Relaxed structures from a DFT study of an adlayer of acac on Al/Rh-terminated RhAl(110)

They can include metastable forms and reference structures, such as a clean host or a free molecule. Learned potentials proposed many of the starting structures, and made any amorphous part.

A slab (Al56C5H7O2Rh56), relaxed in rev-vdW-DF2 with the first 56 atoms held:
126
Lattice="14.6469 0 0 -4.8823 12.0831 0 0 0 27.5" pbc="T T F"
Al 3.662 0 6
Al 10.985 0 6
Rh 1.221 0.863 6
Rh 8.544 0.863 6
Al 6.103 1.726 6
Al 13.426 1.726 6
Rh 3.662 2.589 6
Rh 10.985 2.589 6
Al 1.221 3.452 6
Al 8.544 3.452 6
Rh -1.221 4.315 6
Rh 6.103 4.315 6
Al 3.662 5.178 6
Al 10.985 5.178 6
Rh 1.221 6.042 6
Rh 8.544 6.042 6
Al -1.221 6.905 6
Al 6.103 6.905 6
Rh 3.662 7.768 6
Rh 10.985 7.768 6
Al 1.221 8.631 6
Al 8.544 8.631 6
Rh -1.221 9.494 6
Rh 6.103 9.494 6
Al -3.662 10.357 6
Al 3.662 10.357 6
Rh 1.221 11.22 6
Rh 8.544 11.22 6
Al 0 0 8.114
Al 7.323 0 8.114
Rh 4.882 0.863 8.114
Rh 12.206 0.863 8.114
Al 2.441 1.726 8.114
Al 9.765 1.726 8.114
Rh 0 2.589 8.114
Rh 7.323 2.589 8.114
Al 4.882 3.452 8.114
Al 12.206 3.452 8.114
Rh 2.441 4.315 8.114
Rh 9.765 4.315 8.114
Al 0 5.178 8.114
Al 7.323 5.178 8.114
Rh -2.441 6.042 8.114
Rh 4.882 6.042 8.114
Al 2.441 6.905 8.114
Al 9.765 6.905 8.114
Rh 0 7.768 8.114
Rh 7.323 7.768 8.114
Al -2.441 8.631 8.114
Al 4.882 8.631 8.114
Rh 2.441 9.494 8.114
Rh 9.765 9.494 8.114
Al 0 10.357 8.114
Al 7.323 10.357 8.114
Rh -2.441 11.22 8.114
Rh 4.882 11.22 8.114
Al 3.662 -0.001 10.232
Al 10.98 0.001 10.237
Rh 1.221 0.877 10.221
Rh 8.545 0.868 10.179
Al 6.103 1.726 10.23
Al 13.421 1.725 10.244
Rh 10.984 2.587 10.183
Al 1.22 3.448 10.242
Al 8.545 3.455 10.236
Rh -1.222 4.311 10.184
Rh 6.101 4.317 10.185
Al 3.672 5.187 10.227
Al 10.981 5.178 10.239
Rh 1.216 6.047 10.177
Rh 8.541 6.04 10.182
Al -1.226 6.908 10.237
Al 6.111 6.914 10.231
Rh 3.66 7.778 10.177
Rh 10.979 7.769 10.179
Al 1.219 8.635 10.235
Al 8.539 8.628 10.237
Rh -1.22 9.49 10.172
Rh 6.102 9.498 10.18
Al -3.664 10.354 10.227
Al 3.663 10.362 10.236
Rh 1.23 11.212 10.167
Rh 8.536 11.218 10.173
Rh 3.654 2.599 10.252
Rh 4.908 0.83 12.218
Rh 12.197 0.849 12.245
Rh 7.327 2.598 12.242
Rh -0.052 2.663 12.249
Rh 9.76 4.316 12.244
Rh 2.382 4.449 12.211
Rh 4.899 6.072 12.219
Rh 12.189 6.055 12.242
Rh -0.014 7.789 12.244
Rh 7.325 7.775 12.247
Rh 2.44 9.51 12.244
Rh 9.756 9.483 12.24
Rh -2.452 11.205 12.223
Rh 4.877 11.226 12.243
Al 9.739 12.043 12.348
Al 7.335 0.01 12.421
Al 9.758 1.73 12.429
Al 4.936 3.453 12.442
Al 12.18 3.461 12.417
Al -0.04 5.229 12.408
Al 7.328 5.186 12.423
Al 9.751 6.903 12.431
Al 2.434 6.966 12.403
Al -2.452 8.633 12.423
Al 4.883 8.649 12.425
Al 7.311 10.346 12.426
Al -0.004 10.359 12.407
Al 2.486 1.688 12.552
O 3.651 3.285 13.876
O 1.394 1.853 14.095
C 3.458 3.655 15.13
H 4.599 5.449 15.082
C 1.34 2.374 15.292
H -0.778 2.339 15.505
H 5.464 4.048 15.725
C 4.483 4.553 15.724
C 2.336 3.205 15.821
C 0.114 2.03 16.074
H 0.047 0.936 16.191
H 4.226 4.859 16.744
H 2.205 3.553 16.845
H 0.102 2.507 17.061

A slab (Al56C5H7O2Rh56), relaxed in rev-vdW-DF2 with the first 56 atoms held:
126
Lattice="14.6469 0 0 -4.8823 12.0831 0 0 0 27.5" pbc="T T F"
Al 3.662 0 6
Al 10.985 0 6
Rh 1.221 0.863 6
Rh 8.544 0.863 6
Al 6.103 1.726 6
Al 13.426 1.726 6
Rh 3.662 2.589 6
Rh 10.985 2.589 6
Al 1.221 3.452 6
Al 8.544 3.452 6
Rh -1.221 4.315 6
Rh 6.103 4.315 6
Al 3.662 5.178 6
Al 10.985 5.178 6
Rh 1.221 6.042 6
Rh 8.544 6.042 6
Al -1.221 6.905 6
Al 6.103 6.905 6
Rh 3.662 7.768 6
Rh 10.985 7.768 6
Al 1.221 8.631 6
Al 8.544 8.631 6
Rh -1.221 9.494 6
Rh 6.103 9.494 6
Al -3.662 10.357 6
Al 3.662 10.357 6
Rh 1.221 11.22 6
Rh 8.544 11.22 6
Al 0 0 8.114
Al 7.323 0 8.114
Rh 4.882 0.863 8.114
Rh 12.206 0.863 8.114
Al 2.441 1.726 8.114
Al 9.765 1.726 8.114
Rh 0 2.589 8.114
Rh 7.323 2.589 8.114
Al 4.882 3.452 8.114
Al 12.206 3.452 8.114
Rh 2.441 4.315 8.114
Rh 9.765 4.315 8.114
Al 0 5.178 8.114
Al 7.323 5.178 8.114
Rh -2.441 6.042 8.114
Rh 4.882 6.042 8.114
Al 2.441 6.905 8.114
Al 9.765 6.905 8.114
Rh 0 7.768 8.114
Rh 7.323 7.768 8.114
Al -2.441 8.631 8.114
Al 4.882 8.631 8.114
Rh 2.441 9.494 8.114
Rh 9.765 9.494 8.114
Al 0 10.357 8.114
Al 7.323 10.357 8.114
Rh -2.441 11.22 8.114
Rh 4.882 11.22 8.114
Al 10.99 0.004 10.221
Rh 1.22 0.864 10.176
Rh 8.529 0.859 10.209
Al 13.422 1.728 10.232
Rh 3.674 2.576 10.179
Rh 10.982 2.591 10.178
Al 1.212 3.461 10.231
Al 8.546 3.457 10.232
Rh -1.227 4.315 10.178
Rh 6.098 4.321 10.173
Al 3.659 5.184 10.231
Al 10.982 5.178 10.236
Rh 1.218 6.04 10.169
Rh 8.544 6.042 10.18
Al -1.228 6.901 10.226
Al 6.109 6.905 10.234
Rh 3.675 7.755 10.164
Rh 10.985 7.77 10.178
Al 1.22 8.629 10.227
Al 8.545 8.63 10.234
Rh -1.213 9.51 10.214
Rh 6.112 9.489 10.17
Al -3.665 10.353 10.235
Al 3.666 10.358 10.222
Rh 8.545 11.219 10.176
Al 3.67 0.001 10.269
Al 6.096 1.716 10.26
Rh 1.199 11.244 10.284
Rh 12.205 0.868 12.237
Rh -0.022 2.596 12.238
Rh 7.315 2.625 12.218
Rh 2.427 4.342 12.234
Rh 9.766 4.324 12.245
Rh 12.2 6.032 12.24
Rh 4.885 6.058 12.245
Rh -0.008 7.731 12.221
Rh 7.33 7.769 12.243
Rh 2.49 9.445 12.199
Rh 9.756 9.485 12.24
Rh -2.489 11.236 12.24
Rh 4.924 11.214 12.21
Al 2.374 1.797 12.344
Al 14.612 0.007 12.391
Rh 4.768 1.007 12.426
Al 9.781 1.74 12.383
Al 4.858 3.528 12.377
Al 12.193 3.453 12.435
Al -0.015 5.167 12.428
Al 7.328 5.198 12.42
Al 2.441 6.897 12.406
Al 9.767 6.902 12.427
Al -2.447 8.609 12.388
Al 4.912 8.632 12.405
Al 7.334 10.357 12.421
Al 0.055 10.258 12.546
Al 2.491 12.028 12.523
O 0.139 10.779 14.296
O 7.434 0.271 14.391
H -2.506 11.295 14.405
C -0.433 11.98 14.437
C 5.214 1.112 14.631
C 6.616 1.085 14.939
C -1.82 11.928 15.027
H 4.661 1.923 15.11
H 2.606 0.834 15.168
H 8.165 2.293 15.789
C 7.15 1.954 16.035
H -1.757 11.405 15.998
H 6.497 2.813 16.235
H 7.215 1.347 16.955

A slab (Al56C5H7O2Rh56), relaxed in rev-vdW-DF2 with the first 56 atoms held:
126
Lattice="14.6469 0 0 -4.8823 12.0831 0 0 0 27.5" pbc="T T F"
Al 3.662 0 6
Al 10.985 0 6
Rh 1.221 0.863 6
Rh 8.544 0.863 6
Al 6.103 1.726 6
Al 13.426 1.726 6
Rh 3.662 2.589 6
Rh 10.985 2.589 6
Al 1.221 3.452 6
Al 8.544 3.452 6
Rh -1.221 4.315 6
Rh 6.103 4.315 6
Al 3.662 5.178 6
Al 10.985 5.178 6
Rh 1.221 6.042 6
Rh 8.544 6.042 6
Al -1.221 6.905 6
Al 6.103 6.905 6
Rh 3.662 7.768 6
Rh 10.985 7.768 6
Al 1.221 8.631 6
Al 8.544 8.631 6
Rh -1.221 9.494 6
Rh 6.103 9.494 6
Al -3.662 10.357 6
Al 3.662 10.357 6
Rh 1.221 11.22 6
Rh 8.544 11.22 6
Al 0 0 8.114
Al 7.323 0 8.114
Rh 4.882 0.863 8.114
Rh 12.206 0.863 8.114
Al 2.441 1.726 8.114
Al 9.765 1.726 8.114
Rh 0 2.589 8.114
Rh 7.323 2.589 8.114
Al 4.882 3.452 8.114
Al 12.206 3.452 8.114
Rh 2.441 4.315 8.114
Rh 9.765 4.315 8.114
Al 0 5.178 8.114
Al 7.323 5.178 8.114
Rh -2.441 6.042 8.114
Rh 4.882 6.042 8.114
Al 2.441 6.905 8.114
Al 9.765 6.905 8.114
Rh 0 7.768 8.114
Rh 7.323 7.768 8.114
Al -2.441 8.631 8.114
Al 4.882 8.631 8.114
Rh 2.441 9.494 8.114
Rh 9.765 9.494 8.114
Al 0 10.357 8.114
Al 7.323 10.357 8.114
Rh -2.441 11.22 8.114
Rh 4.882 11.22 8.114
Al 3.671 0.011 10.231
Al 10.98 0.003 10.237
Rh 1.218 0.874 10.176
Rh 8.539 0.864 10.179
Al 6.099 1.724 10.237
Al 13.425 1.73 10.235
Rh 3.661 2.593 10.18
Rh 10.986 2.586 10.172
Al 8.541 3.449 10.227
Al 1.222 3.458 10.236
Rh -1.212 4.307 10.168
Rh 6.096 4.313 10.173
Al 3.656 5.18 10.237
Al 10.986 5.178 10.232
Rh 1.221 6.047 10.179
Rh 8.545 6.054 10.219
Al -1.22 6.904 10.231
Al 6.097 6.903 10.243
Rh 3.662 7.766 10.182
Al 1.222 8.634 10.235
Al 8.544 8.626 10.243
Rh -1.223 9.495 10.187
Rh 6.101 9.491 10.184
Al -3.651 10.365 10.226
Al 3.659 10.357 10.239
Rh 1.219 11.219 10.182
Rh 8.54 11.223 10.178
Rh 10.978 7.778 10.251
Rh 4.886 0.872 12.248
Rh 12.192 0.883 12.244
Rh -0.002 2.607 12.245
Rh 7.316 2.579 12.24
Rh 2.436 4.322 12.243
Rh 9.753 4.297 12.223
Rh -2.421 6.012 12.219
Rh 4.872 6.028 12.246
Rh 0.006 7.777 12.242
Rh 7.275 7.83 12.246
Rh 2.438 9.495 12.244
Rh 9.71 9.624 12.214
Rh 4.868 11.231 12.242
Rh -2.424 11.257 12.215
Al -0.008 0.062 12.4
Al 2.444 1.747 12.424
Al 9.754 1.726 12.423
Al 4.871 3.443 12.427
Al 12.201 3.454 12.406
Al 7.297 5.14 12.353
Al 0.009 5.19 12.419
Al 2.437 6.909 12.429
Al -2.381 8.63 12.445
Al 4.858 8.637 12.418
Al 0.007 10.367 12.42
Al 7.287 10.401 12.407
Al 2.429 12.081 12.431
Al 9.8 6.864 12.549
O 11.02 8.533 13.894
O 8.804 7.03 14.147
H -2.734 10.746 15.049
C 10.819 8.924 15.137
C 8.75 7.567 15.331
H 6.639 7.464 15.576
H -1.836 9.386 15.734
C -2.83 9.865 15.713
C 9.714 8.45 15.839
C 7.548 7.189 16.137
H 7.519 6.095 16.263
H -3.101 10.19 16.724
H 9.574 8.812 16.857
H 7.533 7.673 17.12

A slab (Al56C5H7O2Rh56), relaxed in rev-vdW-DF2 with the first 56 atoms held:
126
Lattice="14.6469 0 0 -4.8823 12.0831 0 0 0 27.5" pbc="T T F"
Al 3.662 0 6
Al 10.985 0 6
Rh 1.221 0.863 6
Rh 8.544 0.863 6
Al 6.103 1.726 6
Al 13.426 1.726 6
Rh 3.662 2.589 6
Rh 10.985 2.589 6
Al 1.221 3.452 6
Al 8.544 3.452 6
Rh -1.221 4.315 6
Rh 6.103 4.315 6
Al 3.662 5.178 6
Al 10.985 5.178 6
Rh 1.221 6.042 6
Rh 8.544 6.042 6
Al -1.221 6.905 6
Al 6.103 6.905 6
Rh 3.662 7.768 6
Rh 10.985 7.768 6
Al 1.221 8.631 6
Al 8.544 8.631 6
Rh -1.221 9.494 6
Rh 6.103 9.494 6
Al -3.662 10.357 6
Al 3.662 10.357 6
Rh 1.221 11.22 6
Rh 8.544 11.22 6
Al 0 0 8.114
Al 7.323 0 8.114
Rh 4.882 0.863 8.114
Rh 12.206 0.863 8.114
Al 2.441 1.726 8.114
Al 9.765 1.726 8.114
Rh 0 2.589 8.114
Rh 7.323 2.589 8.114
Al 4.882 3.452 8.114
Al 12.206 3.452 8.114
Rh 2.441 4.315 8.114
Rh 9.765 4.315 8.114
Al 0 5.178 8.114
Al 7.323 5.178 8.114
Rh -2.441 6.042 8.114
Rh 4.882 6.042 8.114
Al 2.441 6.905 8.114
Al 9.765 6.905 8.114
Rh 0 7.768 8.114
Rh 7.323 7.768 8.114
Al -2.441 8.631 8.114
Al 4.882 8.631 8.114
Rh 2.441 9.494 8.114
Rh 9.765 9.494 8.114
Al 0 10.357 8.114
Al 7.323 10.357 8.114
Rh -2.441 11.22 8.114
Rh 4.882 11.22 8.114
Al 3.663 -0.001 10.232
Al 10.98 0.002 10.237
Rh 1.221 0.877 10.22
Rh 8.545 0.868 10.179
Al 6.103 1.726 10.231
Al 13.421 1.725 10.244
Rh 10.985 2.588 10.183
Al 1.221 3.448 10.243
Al 8.546 3.455 10.235
Rh -1.222 4.311 10.184
Rh 6.101 4.317 10.186
Al 3.672 5.187 10.227
Al 10.982 5.179 10.239
Rh 1.216 6.046 10.178
Rh 8.542 6.04 10.182
Al -1.226 6.908 10.237
Al 6.112 6.915 10.23
Rh 3.659 7.779 10.176
Rh 10.98 7.769 10.179
Al 1.219 8.635 10.235
Al 8.54 8.628 10.237
Rh -1.22 9.49 10.173
Rh 6.102 9.498 10.18
Al -3.665 10.354 10.227
Al 3.663 10.363 10.236
Rh 1.229 11.212 10.168
Rh 8.537 11.218 10.173
Rh 3.655 2.599 10.251
Rh 4.904 0.833 12.22
Rh 12.196 0.849 12.245
Rh 7.33 2.599 12.242
Rh -0.051 2.657 12.248
Rh 9.761 4.317 12.244
Rh 2.385 4.447 12.213
Rh 4.9 6.079 12.215
Rh 12.19 6.053 12.242
Rh -0.013 7.789 12.244
Rh 7.327 7.777 12.247
Rh 2.439 9.511 12.245
Rh 9.757 9.483 12.24
Rh -2.454 11.204 12.223
Rh 4.877 11.227 12.243
Al 7.333 0.011 12.42
Al 9.76 1.73 12.429
Al 4.943 3.453 12.445
Al 12.181 3.46 12.417
Al -0.037 5.226 12.406
Al 7.33 5.188 12.42
Al 9.752 6.903 12.432
Al 2.433 6.966 12.401
Al -2.452 8.632 12.423
Al 4.884 8.652 12.424
Al 7.311 10.348 12.426
Al -0.005 10.36 12.407
Al 9.738 12.044 12.351
Al 2.478 1.684 12.543
O 3.704 3.353 13.896
O 1.459 1.89 14.124
C 3.521 3.713 15.149
H 4.649 5.516 15.115
C 1.41 2.419 15.315
H -0.705 2.418 15.542
H 5.531 4.113 15.728
C 4.547 4.611 15.745
C 2.403 3.257 15.843
C 0.184 2.083 16.102
H 0.097 0.989 16.202
H 4.299 4.901 16.773
H 2.272 3.602 16.867
H 0.185 2.546 17.095

A slab (Al56C5H7O2Rh56), relaxed in rev-vdW-DF2 with the first 56 atoms held:
126
Lattice="14.6469 0 0 -4.8823 12.0831 0 0 0 27.5" pbc="T T F"
Al 3.662 0 6
Al 10.985 0 6
Rh 1.221 0.863 6
Rh 8.544 0.863 6
Al 6.103 1.726 6
Al 13.426 1.726 6
Rh 3.662 2.589 6
Rh 10.985 2.589 6
Al 1.221 3.452 6
Al 8.544 3.452 6
Rh -1.221 4.315 6
Rh 6.103 4.315 6
Al 3.662 5.178 6
Al 10.985 5.178 6
Rh 1.221 6.042 6
Rh 8.544 6.042 6
Al -1.221 6.905 6
Al 6.103 6.905 6
Rh 3.662 7.768 6
Rh 10.985 7.768 6
Al 1.221 8.631 6
Al 8.544 8.631 6
Rh -1.221 9.494 6
Rh 6.103 9.494 6
Al -3.662 10.357 6
Al 3.662 10.357 6
Rh 1.221 11.22 6
Rh 8.544 11.22 6
Al 0 0 8.114
Al 7.323 0 8.114
Rh 4.882 0.863 8.114
Rh 12.206 0.863 8.114
Al 2.441 1.726 8.114
Al 9.765 1.726 8.114
Rh 0 2.589 8.114
Rh 7.323 2.589 8.114
Al 4.882 3.452 8.114
Al 12.206 3.452 8.114
Rh 2.441 4.315 8.114
Rh 9.765 4.315 8.114
Al 0 5.178 8.114
Al 7.323 5.178 8.114
Rh -2.441 6.042 8.114
Rh 4.882 6.042 8.114
Al 2.441 6.905 8.114
Al 9.765 6.905 8.114
Rh 0 7.768 8.114
Rh 7.323 7.768 8.114
Al -2.441 8.631 8.114
Al 4.882 8.631 8.114
Rh 2.441 9.494 8.114
Rh 9.765 9.494 8.114
Al 0 10.357 8.114
Al 7.323 10.357 8.114
Rh -2.441 11.22 8.114
Rh 4.882 11.22 8.114
Al 3.664 0.001 10.238
Rh 1.227 0.856 10.172
Rh 8.541 0.861 10.18
Al 6.102 1.727 10.238
Al 13.42 1.73 10.233
Rh 3.664 2.586 10.175
Rh 10.989 2.591 10.202
Al 8.538 3.448 10.23
Al 1.22 3.459 10.233
Rh -1.22 4.316 10.241
Rh 6.103 4.315 10.178
Al 3.667 5.183 10.23
Al 10.985 5.169 10.232
Rh 1.218 6.041 10.199
Rh 8.541 6.046 10.175
Al -1.212 6.902 10.23
Al 6.103 6.904 10.238
Rh 3.664 7.769 10.18
Rh 10.979 7.776 10.172
Al 1.228 8.637 10.229
Al 8.541 8.631 10.238
Rh -1.225 9.5 10.176
Rh 6.103 9.492 10.18
Al -3.662 10.357 10.238
Al 3.661 10.357 10.238
Rh 1.219 11.223 10.181
Rh 8.547 11.215 10.176
Al 6.097 12.079 10.23
Rh 12.197 0.839 12.222
Rh 4.884 0.865 12.244
Rh 0.019 2.559 12.213
Rh 7.318 2.586 12.242
Rh 2.464 4.32 12.224
Rh 9.736 4.314 12.221
Rh 4.888 6.043 12.241
Rh 12.179 6.079 12.205
Rh 0.01 7.797 12.22
Rh 7.32 7.767 12.244
Rh 2.444 9.502 12.243
Rh 9.762 9.494 12.246
Rh -2.44 11.222 12.246
Rh 4.878 11.211 12.242
Al 7.326 0.001 12.43
Al 2.453 1.729 12.4
Al 9.749 1.712 12.398
Al 4.891 3.455 12.422
Al 7.316 5.176 12.422
Al 2.456 6.917 12.404
Al 9.75 6.905 12.4
Al -2.442 8.644 12.397
Al 4.877 8.628 12.43
Al 7.316 10.347 12.418
Al 0.007 10.368 12.42
Al 9.765 12.073 12.398
Al 12.192 3.436 12.611
Al 0.03 5.191 12.584
O 12.155 3.506 14.436
O -0.226 5.13 14.388
C -0.649 5.531 15.532
H 0.122 7.507 15.53
C 12.006 4.021 15.603
H 9.906 3.78 15.817
C -1.79 4.995 16.148
C 0.142 6.62 16.189
H 1.197 6.315 16.267
H 10.858 2.429 16.442
C 10.821 3.528 16.38
H -2.039 5.369 17.14
H -0.243 6.889 17.179
H 10.763 3.955 17.387

A slab (Al56C10H14O4Rh56), relaxed in rev-vdW-DF2 with the first 56 atoms held:
140
Lattice="14.6469 0 0 -4.8823 12.0831 0 0 0 27.5" pbc="T T F"
Al 3.662 0 6
Al 10.985 0 6
Rh 1.221 0.863 6
Rh 8.544 0.863 6
Al 6.103 1.726 6
Al 13.426 1.726 6
Rh 3.662 2.589 6
Rh 10.985 2.589 6
Al 1.221 3.452 6
Al 8.544 3.452 6
Rh -1.221 4.315 6
Rh 6.103 4.315 6
Al 3.662 5.178 6
Al 10.985 5.178 6
Rh 1.221 6.042 6
Rh 8.544 6.042 6
Al -1.221 6.905 6
Al 6.103 6.905 6
Rh 3.662 7.768 6
Rh 10.985 7.768 6
Al 1.221 8.631 6
Al 8.544 8.631 6
Rh -1.221 9.494 6
Rh 6.103 9.494 6
Al -3.662 10.357 6
Al 3.662 10.357 6
Rh 1.221 11.22 6
Rh 8.544 11.22 6
Al 0 0 8.114
Al 7.323 0 8.114
Rh 4.882 0.863 8.114
Rh 12.206 0.863 8.114
Al 2.441 1.726 8.114
Al 9.765 1.726 8.114
Rh 0 2.589 8.114
Rh 7.323 2.589 8.114
Al 4.882 3.452 8.114
Al 12.206 3.452 8.114
Rh 2.441 4.315 8.114
Rh 9.765 4.315 8.114
Al 0 5.178 8.114
Al 7.323 5.178 8.114
Rh -2.441 6.042 8.114
Rh 4.882 6.042 8.114
Al 2.441 6.905 8.114
Al 9.765 6.905 8.114
Rh 0 7.768 8.114
Rh 7.323 7.768 8.114
Al -2.441 8.631 8.114
Al 4.882 8.631 8.114
Rh 2.441 9.494 8.114
Rh 9.765 9.494 8.114
Al 0 10.357 8.114
Al 7.323 10.357 8.114
Rh -2.441 11.22 8.114
Rh 4.882 11.22 8.114
Al 3.654 0 10.225
Al 10.986 0.002 10.234
Rh 1.219 0.862 10.196
Rh 8.545 0.858 10.185
Al 6.11 1.74 10.215
Al 13.422 1.723 10.231
Rh 3.653 2.597 10.204
Rh 10.985 2.589 10.18
Al 1.223 3.444 10.231
Al 8.555 3.464 10.223
Rh -1.226 4.321 10.174
Rh 6.097 4.322 10.195
Al 3.669 5.173 10.23
Al 10.985 5.177 10.236
Rh 1.215 6.046 10.164
Rh 8.548 6.047 10.181
Al -1.223 6.904 10.228
Al 6.107 6.908 10.229
Rh 3.666 7.763 10.164
Rh 10.98 7.766 10.175
Al 1.222 8.629 10.232
Al 8.539 8.632 10.237
Rh -1.216 9.502 10.209
Rh 6.103 9.496 10.178
Al -3.67 10.356 10.237
Al 3.664 10.354 10.232
Rh 1.227 11.214 10.232
Rh 8.54 11.216 10.184
Rh 12.204 0.863 12.243
Rh 4.843 0.956 12.152
Rh -0.024 2.597 12.225
Rh 7.354 2.626 12.191
Rh 2.423 4.345 12.208
Rh 9.776 4.325 12.246
Rh 12.2 6.034 12.242
Rh 4.886 6.061 12.228
Rh -0.013 7.759 12.229
Rh 7.318 7.774 12.244
Rh 2.456 9.47 12.225
Rh 9.751 9.476 12.244
Rh 4.891 11.227 12.24
Rh -2.489 11.269 12.222
Al 14.629 0.005 12.403
Al 9.777 1.734 12.41
Al 12.2 3.45 12.426
Al -0.009 5.18 12.398
Al 7.328 5.198 12.402
Al 2.439 6.907 12.388
Al 9.752 6.896 12.429
Al -2.463 8.602 12.354
Al 4.89 8.636 12.413
Al 7.32 10.361 12.431
Al 7.379 0 12.457
Al 0.027 10.329 12.521
Al 2.417 1.758 12.668
Al 4.871 3.486 12.671
O 6.31 0.033 13.992
O -0.858 10.677 14.15
O 2.576 1.848 14.521
O 4.961 3.431 14.528
C 6.135 0.335 15.245
H 0.167 2.74 15.215
H 7.28 2.12 15.321
C -0.906 11.193 15.34
C 2.258 2.626 15.498
H -3.023 11.251 15.487
C 4.418 3.907 15.593
H 5.364 5.8 15.681
H 8.155 0.67 15.836
C 7.179 1.181 15.893
C 0.111 11.971 15.913
C 0.867 2.478 16.034
C 3.132 3.573 16.052
C -2.168 10.909 16.093
H -2.285 9.821 16.22
H 0.665 1.425 16.283
C 5.241 4.918 16.335
H 6.252 4.518 16.507
H 4.852 0.212 16.943
H 6.941 1.405 16.94
H 0.668 3.117 16.902
H 2.777 4.109 16.932
H -2.19 11.398 17.075
H 4.792 5.226 17.286

A slab (Al56C10H14O4Rh56), relaxed in rev-vdW-DF2 with the first 56 atoms held:
140
Lattice="14.6469 0 0 -4.8823 12.0831 0 0 0 27.5" pbc="T T F"
Al 3.662 0 6
Al 10.985 0 6
Rh 1.221 0.863 6
Rh 8.544 0.863 6
Al 6.103 1.726 6
Al 13.426 1.726 6
Rh 3.662 2.589 6
Rh 10.985 2.589 6
Al 1.221 3.452 6
Al 8.544 3.452 6
Rh -1.221 4.315 6
Rh 6.103 4.315 6
Al 3.662 5.178 6
Al 10.985 5.178 6
Rh 1.221 6.042 6
Rh 8.544 6.042 6
Al -1.221 6.905 6
Al 6.103 6.905 6
Rh 3.662 7.768 6
Rh 10.985 7.768 6
Al 1.221 8.631 6
Al 8.544 8.631 6
Rh -1.221 9.494 6
Rh 6.103 9.494 6
Al -3.662 10.357 6
Al 3.662 10.357 6
Rh 1.221 11.22 6
Rh 8.544 11.22 6
Al 0 0 8.114
Al 7.323 0 8.114
Rh 4.882 0.863 8.114
Rh 12.206 0.863 8.114
Al 2.441 1.726 8.114
Al 9.765 1.726 8.114
Rh 0 2.589 8.114
Rh 7.323 2.589 8.114
Al 4.882 3.452 8.114
Al 12.206 3.452 8.114
Rh 2.441 4.315 8.114
Rh 9.765 4.315 8.114
Al 0 5.178 8.114
Al 7.323 5.178 8.114
Rh -2.441 6.042 8.114
Rh 4.882 6.042 8.114
Al 2.441 6.905 8.114
Al 9.765 6.905 8.114
Rh 0 7.768 8.114
Rh 7.323 7.768 8.114
Al -2.441 8.631 8.114
Al 4.882 8.631 8.114
Rh 2.441 9.494 8.114
Rh 9.765 9.494 8.114
Al 0 10.357 8.114
Al 7.323 10.357 8.114
Rh -2.441 11.22 8.114
Rh 4.882 11.22 8.114
Al 3.666 0.006 10.232
Al 10.973 0.002 10.223
Rh 1.224 0.858 10.168
Rh 8.533 0.857 10.175
Al 6.098 1.727 10.233
Al 13.416 1.735 10.226
Rh 3.663 2.593 10.172
Rh 10.986 2.587 10.19
Al 8.528 3.441 10.217
Al 1.224 3.462 10.228
Rh -1.205 4.302 10.207
Rh 6.099 4.317 10.175
Al 3.666 5.186 10.228
Al 10.984 5.162 10.21
Rh 1.226 6.041 10.189
Rh 8.549 6.056 10.202
Al -1.204 6.903 10.211
Al 6.1 6.905 10.232
Rh 3.667 7.771 10.18
Al 1.235 8.642 10.216
Rh -1.242 9.5 10.21
Rh 6.1 9.499 10.171
Al 3.659 10.356 10.232
Rh 1.216 11.223 10.179
Rh 8.556 11.196 10.18
Rh 10.962 7.803 10.266
Al 8.553 8.634 10.258
Al -3.667 10.352 10.267
Rh -2.43 6.02 12.138
Rh 4.884 0.879 12.241
Rh 12.173 0.869 12.218
Rh 0.004 2.594 12.216
Rh 7.304 2.575 12.239
Rh 2.458 4.335 12.231
Rh 9.725 4.28 12.185
Rh 4.883 6.043 12.243
Rh 0.046 7.8 12.192
Rh 7.299 7.787 12.219
Rh 2.453 9.506 12.241
Rh 4.861 11.219 12.239
Rh -2.445 11.278 12.239
Al 14.595 0.078 12.336
Al 7.312 0.001 12.443
Al 9.732 1.698 12.395
Al 2.447 1.774 12.381
Al 4.886 3.462 12.434
Al 7.299 5.161 12.381
Al 2.468 6.919 12.412
Al 4.869 8.632 12.429
Rh 9.68 9.633 12.438
Al 0.023 10.377 12.384
Al 7.254 10.396 12.377
Al 9.794 6.845 12.492
Al -2.38 8.57 12.507
Al 12.204 3.421 12.633
Al 0.054 5.187 12.566
O -0.583 5.25 14.288
O -2.826 8.634 14.287
O 11.79 3.691 14.41
O 9.594 6.825 14.388
C -3.796 9.551 14.427
H -2.501 11.308 14.422
C 9.46 9.195 14.636
C 9.048 7.854 14.924
C -3.316 10.845 15.036
H -0.286 7.767 15.143
H 8.859 9.969 15.119
H -4.114 11.586 15.181
C -1.011 5.792 15.376
C 11.63 4.316 15.524
H 9.516 4.222 15.681
H 7.336 6.803 15.662
C -0.246 6.963 15.903
C 12.487 5.311 16.018
H 0.814 6.694 16.026
C 8.021 7.6 15.986
H -2.844 10.611 16.008
H 7.452 8.504 16.24
C 10.394 3.939 16.287
H 10.357 2.847 16.414
H -0.653 7.342 16.848
H 8.541 7.244 16.892
H 12.205 5.786 16.957
H 10.335 4.431 17.266
